Relaxed point defects in WMo2Se6 (Cmcm)

Each is one defect in a periodic cell, named by the atoms that it adds and removes. Nearby atoms may have rearranged, and its site needn't be the most stable one. Unless it was free, the lattice is the bulk crystal's, which may come from another functional.

One Se vacancy (Mo16Se47W8), relaxed in r2SCAN:
71
Lattice="9.9599 -5.7504 0 19.9197 0 0 0 0 13.6608" pbc="T T T"
Se 21.617 -4.868 1.725
Se 24.848 -4.891 1.732
Se 8.319 -4.78 1.704
Se 18.24 -4.778 1.705
Se 11.671 -4.711 1.724
Se 14.892 -4.721 1.725
Se 6.633 -1.917 1.693
Se 10.055 -1.912 1.724
Se 16.488 -1.912 1.732
Se 19.916 -1.921 1.693
Se 23.241 -1.94 1.705
W 19.922 -3.845 3.347
Mo 26.551 -3.846 3.348
Mo 1.666 -0.95 3.346
W 4.971 -0.95 3.347
Mo 8.31 -0.957 3.346
Mo 18.245 -0.959 3.348
Mo 23.235 -3.871 3.377
W 9.99 -3.816 3.368
Mo 16.565 -3.819 3.377
Mo 13.285 -3.735 3.421
Mo 11.708 -1.003 3.421
W 14.853 -1.008 3.436
Se 8.305 -4.789 4.998
Se 11.643 -4.785 5.024
Se 14.913 -4.794 5.03
Se 18.259 -4.79 5.001
Se 21.564 -4.814 5.03
Se 24.909 -4.817 5.036
Se 3.321 -1.918 5.001
Se 6.636 -1.916 4.993
Se 9.977 -1.899 5.024
Se 16.583 -1.896 5.036
Se 19.918 -1.92 4.993
Se 13.276 -1.919 5.14
Se 9.955 -3.833 8.553
Se 13.279 -3.84 8.551
Se 16.595 -3.838 8.553
Se 19.915 -3.832 8.555
Se 23.239 -3.835 8.553
Se 26.555 -3.836 8.555
Se 4.977 -0.959 8.555
Se 8.298 -0.961 8.555
Se 11.611 -0.96 8.551
Se 14.939 -0.956 8.551
Se 18.26 -0.961 8.555
Se 21.573 -0.963 8.555
Mo 11.616 -4.794 10.209
W 14.936 -4.794 10.209
Mo 18.256 -4.794 10.211
Mo 21.576 -4.794 10.209
W 24.896 -4.794 10.209
Mo 28.216 -4.794 10.211
Mo 6.636 -1.919 10.212
W 9.957 -1.919 10.209
Mo 13.276 -1.919 10.202
Mo 16.596 -1.919 10.209
W 19.916 -1.919 10.212
Mo 23.236 -1.919 10.211
Se 9.958 -3.832 11.865
Se 13.279 -3.833 11.862
Se 16.592 -3.836 11.865
Se 19.917 -3.834 11.866
Se 23.239 -3.838 11.865
Se 26.552 -3.838 11.866
Se 4.976 -0.956 11.866
Se 8.3 -0.962 11.866
Se 11.617 -0.963 11.862
Se 14.933 -0.959 11.861
Se 18.257 -0.962 11.866
Se 21.574 -0.96 11.866
